Relaxed structures: Pnma CaH2(100) on I-42d CdSnP2(110)

4 cells of CaH2(100) on 2 of CdSnP2(110), with [010] along [1-11]; the film is strained by +3.9% and −2.9% in the plane and −0.1% along its normal. The learned potential PET-MAD placed the film on the substrate, for up to three pairs of terminations. DFT then relaxed up to 6 Å on each side of the interface, with the rest of the substrate held and the rest of the film rigid, and the same atoms of each slab alone.

The interface (56 Ca, 22 Cd, 112 H, 44 P and 22 Sn atoms), relaxed in r2SCAN+rVV10:
256
Lattice="7.1345 0 0 2.6616 13.5499 0 0 0 56" pbc="T T F"
P 2.388 6.079 6.752
P 7.286 12.854 6.752
P 6.999 2.598 7.025
P 4.763 9.373 7.025
Sn 6.722 0.167 7.549
Cd 2.161 3.69 7.526
Sn 4.486 6.942 7.549
Cd 7.059 10.465 7.526
Cd 1.385 6.757 9.062
Cd 6.283 13.532 9.062
Sn 5.98 3.425 9.179
P 6.081 5.945 9.174
Sn 3.744 10.2 9.179
P 3.844 12.72 9.174
P 3.621 2.551 9.261
P 8.519 9.326 9.261
Cd 7.121 0.014 11.322
P 7.174 2.584 11.255
Sn 2.427 3.386 11.31
P 2.462 5.911 11.288
Cd 4.885 6.789 11.322
P 4.938 9.359 11.255
Sn 7.325 10.161 11.31
P 7.361 12.686 11.288
P 3.601 2.514 13.347
P 8.499 9.289 13.347
Sn 3.567 0 13.38
Cd 6.016 3.388 13.38
P 6.089 5.955 13.412
Sn 1.331 6.775 13.38
Cd 3.78 10.162 13.38
P 3.852 12.73 13.412
P 2.521 5.955 15.437
P 7.42 12.73 15.437
Sn 0 0 15.469
P 7.168 2.514 15.502
Cd 2.449 3.388 15.469
Sn 4.898 6.775 15.469
P 4.932 9.289 15.502
Cd 7.347 10.162 15.469
P 6.05 5.902 17.527
P 3.814 12.676 17.527
Cd 3.567 0 17.559
P 3.64 2.567 17.592
Sn 6.016 3.388 17.559
Cd 1.331 6.775 17.559
P 8.538 9.342 17.592
Sn 3.78 10.162 17.559
Cd 0 0 19.65
P 7.207 2.567 19.617
Sn 2.449 3.388 19.65
Cd 4.898 6.775 19.65
P 4.971 9.342 19.617
Sn 7.347 10.162 19.65
P 2.483 5.902 19.682
P 7.381 12.676 19.682
Sn 3.567 0 21.74
P 3.601 2.514 21.707
Cd 6.016 3.388 21.74
Sn 1.331 6.775 21.74
P 8.499 9.289 21.707
Cd 3.78 10.162 21.74
P 6.089 5.955 21.772
P 3.852 12.73 21.772
P 2.562 5.931 23.744
Cd 2.344 3.381 23.772
Sn 4.921 6.811 23.817
Cd 7.362 10.156 23.819
P 7.407 12.712 23.788
Sn 9.782 13.543 23.831
P 7.067 2.509 23.911
P 4.943 9.325 23.898
Cd 3.514 0.034 25.848
P 6.109 5.894 25.823
P 3.422 2.582 25.937
Sn 5.813 3.382 25.938
Cd 1.436 6.731 25.879
P 8.574 9.306 25.881
P 3.78 12.674 25.913
Sn 3.81 10.124 26.019
Cd 7.022 0.204 27.87
P 2.714 5.794 27.937
Cd 5.122 6.955 27.912
P 7.399 12.54 27.884
P 6.849 2.796 28.121
Sn 7.621 9.942 28.131
Sn 2.316 3.158 28.164
P 5.022 9.516 28.177
H 1.772 6.418 28.823
H 6.627 12.967 29.028
H 6.469 6.589 29.242
H 3.261 13.255 29.544
H 3.937 4.044 30.227
H 3.082 10.819 30.173
Ca 4.895 11.854 30.491
Ca 3.264 8.768 30.649
H 6.737 10.724 30.607
Ca 0.561 1.76 30.733
Ca 5.637 5.121 30.735
Ca 8.535 11.954 30.682
Ca 4.045 1.966 30.77
Ca 2.126 5.062 30.801
Ca 6.815 8.503 30.756
H 2.385 0.518 31.09
H 5.777 0.635 31.127
H 7.441 3.953 31.084
H 1.635 7.291 31.106
H 4.982 7.349 31.161
H 2.3 3.052 31.903
H 4.842 10.038 31.952
H 8.653 9.953 31.989
H 5.407 3.269 32.119
H 3.158 12.525 32.245
H 3.69 5.599 32.334
H 6.748 12.525 32.322
H 6.973 5.953 32.409
H 0.344 1.591 32.933
H 3.319 8.334 32.907
H 3.919 1.535 32.975
H 6.858 8.398 32.954
Ca 2.167 0.323 33.483
Ca 5.708 0.347 33.516
Ca 5.124 7.106 33.512
Ca 1.552 7.178 33.515
Ca 7.173 3.749 33.573
Ca 3.18 10.489 33.628
Ca 6.728 10.537 33.567
Ca 3.689 3.678 33.673
H 1.822 4.979 34.038
H 5.393 4.972 34.219
H 4.931 11.745 34.172
H 8.515 11.743 34.154
H 2.046 2.278 34.867
H 5.614 2.278 34.867
H 5.161 9.053 34.867
H 8.728 9.053 34.867
H 3.482 6.677 35.177
H 7.049 6.677 35.177
H 3.029 13.452 35.177
H 6.596 13.452 35.177
H 3.695 3.998 35.868
H 7.263 3.998 35.868
H 3.243 10.773 35.868
H 6.81 10.773 35.868
Ca 1.879 5.234 36.437
Ca 5.446 5.234 36.437
Ca 4.993 12.008 36.437
Ca 8.561 12.008 36.437
Ca 3.89 1.846 36.548
Ca 7.457 1.846 36.548
Ca 3.437 8.621 36.548
Ca 7.004 8.621 36.548
H 2.137 0.609 37.116
H 5.705 0.609 37.116
H 1.685 7.384 37.116
H 5.252 7.384 37.116
H 1.926 3.287 37.807
H 5.493 3.287 37.807
H 5.04 10.062 37.807
H 8.607 10.062 37.807
H 3.606 5.664 38.117
H 7.173 5.664 38.117
H 3.153 12.439 38.117
H 6.72 12.439 38.117
H 3.844 1.567 38.806
H 7.411 1.567 38.806
H 3.391 8.342 38.806
H 6.958 8.342 38.806
Ca 2.092 0.332 39.374
Ca 5.66 0.332 39.374
Ca 1.639 7.107 39.374
Ca 5.207 7.107 39.374
Ca 3.649 3.719 39.487
Ca 7.216 3.719 39.487
Ca 3.196 10.494 39.487
Ca 6.763 10.494 39.487
H 1.835 4.957 40.056
H 5.402 4.957 40.056
H 4.95 11.732 40.056
H 8.517 11.732 40.056
H 2.046 2.278 40.744
H 5.614 2.278 40.744
H 5.161 9.053 40.744
H 8.728 9.053 40.744
H 3.482 6.677 41.054
H 7.049 6.677 41.054
H 3.029 13.452 41.054
H 6.596 13.452 41.054
H 3.695 3.998 41.745
H 7.263 3.998 41.745
H 3.243 10.773 41.745
H 6.81 10.773 41.745
Ca 1.879 5.234 42.313
Ca 5.446 5.234 42.313
Ca 4.993 12.008 42.313
Ca 8.561 12.008 42.313
Ca 3.89 1.846 42.425
Ca 7.457 1.846 42.425
Ca 3.437 8.621 42.425
Ca 7.004 8.621 42.425
H 2.137 0.609 42.992
H 5.705 0.609 42.992
H 1.685 7.384 42.992
H 5.252 7.384 42.992
H 1.926 3.287 43.684
H 5.493 3.287 43.684
H 5.04 10.062 43.684
H 8.607 10.062 43.684
H 3.606 5.664 43.994
H 7.173 5.664 43.994
H 3.153 12.439 43.994
H 6.72 12.439 43.994
H 3.823 1.579 44.654
H 7.39 1.579 44.654
H 3.37 8.354 44.654
H 6.937 8.354 44.654
Ca 2.063 0.366 45.27
Ca 5.63 0.366 45.27
Ca 3.654 3.715 45.342
Ca 7.222 3.715 45.342
Ca 1.61 7.141 45.27
Ca 5.177 7.141 45.27
Ca 3.202 10.489 45.342
Ca 6.769 10.489 45.342
H 1.836 4.976 45.873
H 5.404 4.976 45.873
H 4.951 11.751 45.873
H 8.518 11.751 45.873
H 2.02 2.317 46.616
H 5.587 2.317 46.616
H 5.134 9.091 46.616
H 8.701 9.091 46.616
H 3.424 6.723 46.929
H 6.992 6.723 46.929
H 2.972 13.498 46.929
H 6.539 13.498 46.929
H 3.723 4.068 47.558
H 7.291 4.068 47.558
H 3.27 10.843 47.558
H 6.838 10.843 47.558
Ca 1.925 5.19 48.105
Ca 5.492 5.19 48.105
Ca 5.04 11.965 48.105
Ca 8.607 11.965 48.105
Ca 3.827 1.935 48.429
Ca 7.394 1.935 48.429
Ca 3.374 8.71 48.429
Ca 6.941 8.71 48.429
H 2.084 0.461 49.033
H 5.651 0.461 49.033
H 1.631 7.236 49.033
H 5.198 7.236 49.033
H 2.006 3.226 49.278
H 5.574 3.226 49.278
H 5.121 10.001 49.278
H 8.688 10.001 49.278

The strained slab of Pnma CaH2(100) alone (56 Ca and 112 H atoms), relaxed in r2SCAN+rVV10:
168
Lattice="7.1345 0 0 2.6616 13.5499 0 0 0 33.6" pbc="T T F"
H 3.56 6.61 6.965
H 7.127 6.61 6.965
H 3.106 13.385 6.965
H 6.673 13.386 6.965
H 3.628 3.849 7.202
H 7.194 3.849 7.204
H 3.174 10.623 7.202
H 6.742 10.623 7.202
Ca 1.811 5.323 7.805
Ca 5.378 5.323 7.805
Ca 4.925 12.098 7.805
Ca 8.492 12.098 7.805
Ca 0.372 1.801 8.133
Ca 3.939 1.801 8.133
Ca 3.487 8.576 8.133
Ca 7.054 8.576 8.133
H 2.166 0.684 8.656
H 5.733 0.684 8.656
H 1.714 7.459 8.656
H 5.281 7.459 8.656
H 1.875 3.347 9.287
H 5.441 3.347 9.289
H 4.989 10.122 9.288
H 8.556 10.122 9.288
H 3.571 5.731 9.599
H 7.139 5.731 9.598
H 3.118 12.506 9.598
H 6.685 12.506 9.598
H 3.844 1.609 10.352
H 7.411 1.61 10.352
H 3.391 8.384 10.352
H 6.958 8.384 10.352
Ca 2.093 0.35 10.896
Ca 5.66 0.35 10.896
Ca 1.641 7.124 10.896
Ca 5.208 7.125 10.896
Ca 3.613 3.771 10.97
Ca 7.181 3.771 10.97
Ca 3.16 10.546 10.97
Ca 6.728 10.546 10.97
H 1.81 4.987 11.557
H 5.377 4.987 11.556
H 4.924 11.762 11.557
H 8.491 11.762 11.557
H 2.044 2.292 12.236
H 5.611 2.292 12.236
H 5.158 9.067 12.236
H 8.725 9.067 12.236
H 3.478 6.691 12.546
H 7.046 6.691 12.546
H 3.026 13.466 12.546
H 6.593 13.466 12.546
H 3.692 4.012 13.237
H 7.26 4.012 13.237
H 3.24 10.787 13.237
H 6.807 10.787 13.237
Ca 1.876 5.247 13.806
Ca 5.443 5.247 13.806
Ca 4.99 12.022 13.806
Ca 8.558 12.022 13.806
Ca 3.887 1.86 13.917
Ca 7.454 1.86 13.917
Ca 3.434 8.635 13.917
Ca 7.001 8.635 13.917
H 2.134 0.623 14.485
H 5.702 0.623 14.485
H 1.682 7.398 14.485
H 5.249 7.398 14.485
H 1.923 3.301 15.176
H 5.49 3.301 15.176
H 5.037 10.076 15.176
H 8.604 10.076 15.176
H 3.603 5.678 15.486
H 7.17 5.678 15.486
H 3.15 12.453 15.486
H 6.717 12.453 15.486
H 3.841 1.581 16.174
H 7.408 1.581 16.174
H 3.388 8.356 16.174
H 6.955 8.356 16.174
Ca 2.089 0.346 16.743
Ca 5.657 0.346 16.743
Ca 1.636 7.121 16.743
Ca 5.204 7.121 16.743
Ca 3.646 3.733 16.856
Ca 7.213 3.733 16.856
Ca 3.193 10.508 16.856
Ca 6.76 10.508 16.856
H 1.832 4.971 17.425
H 5.399 4.971 17.425
H 4.947 11.745 17.425
H 8.514 11.745 17.425
H 2.044 2.292 18.113
H 5.611 2.292 18.113
H 5.158 9.067 18.113
H 8.725 9.067 18.113
H 3.478 6.691 18.423
H 7.046 6.691 18.423
H 3.026 13.466 18.423
H 6.593 13.466 18.423
H 3.692 4.012 19.114
H 7.26 4.012 19.114
H 3.24 10.787 19.114
H 6.807 10.787 19.114
Ca 1.876 5.247 19.682
Ca 5.443 5.247 19.682
Ca 4.99 12.022 19.682
Ca 8.558 12.022 19.682
Ca 3.887 1.86 19.794
Ca 7.454 1.86 19.794
Ca 3.434 8.635 19.794
Ca 7.001 8.635 19.794
H 2.134 0.623 20.361
H 5.702 0.623 20.361
H 1.682 7.398 20.361
H 5.249 7.398 20.361
H 1.923 3.301 21.053
H 5.49 3.301 21.053
H 5.037 10.076 21.053
H 8.604 10.076 21.053
H 3.603 5.678 21.363
H 7.17 5.678 21.363
H 3.15 12.453 21.363
H 6.717 12.453 21.363
H 3.82 1.593 22.023
H 7.387 1.593 22.023
H 3.367 8.368 22.023
H 6.934 8.368 22.023
Ca 2.06 0.38 22.639
Ca 5.627 0.38 22.639
Ca 1.607 7.154 22.639
Ca 5.174 7.154 22.639
Ca 3.651 3.728 22.711
Ca 7.219 3.728 22.711
Ca 3.199 10.503 22.711
Ca 6.766 10.503 22.711
H 1.833 4.99 23.241
H 5.401 4.99 23.241
H 4.948 11.765 23.241
H 8.515 11.765 23.241
H 2.017 2.331 23.985
H 5.584 2.331 23.985
H 5.131 9.105 23.985
H 8.698 9.105 23.985
H 3.421 6.737 24.298
H 6.989 6.737 24.298
H 2.969 13.512 24.298
H 6.536 13.512 24.298
H 3.72 4.082 24.927
H 7.287 4.082 24.927
H 3.267 10.857 24.927
H 6.835 10.857 24.927
Ca 1.922 5.204 25.474
Ca 5.489 5.204 25.474
Ca 5.037 11.979 25.474
Ca 8.604 11.979 25.474
Ca 3.824 1.949 25.798
Ca 7.391 1.949 25.798
Ca 3.371 8.724 25.798
Ca 6.938 8.724 25.798
H 2.081 0.475 26.402
H 5.648 0.475 26.402
H 1.628 7.25 26.402
H 5.195 7.25 26.402
H 2.003 3.24 26.647
H 5.571 3.24 26.647
H 5.118 10.015 26.647
H 8.685 10.015 26.647
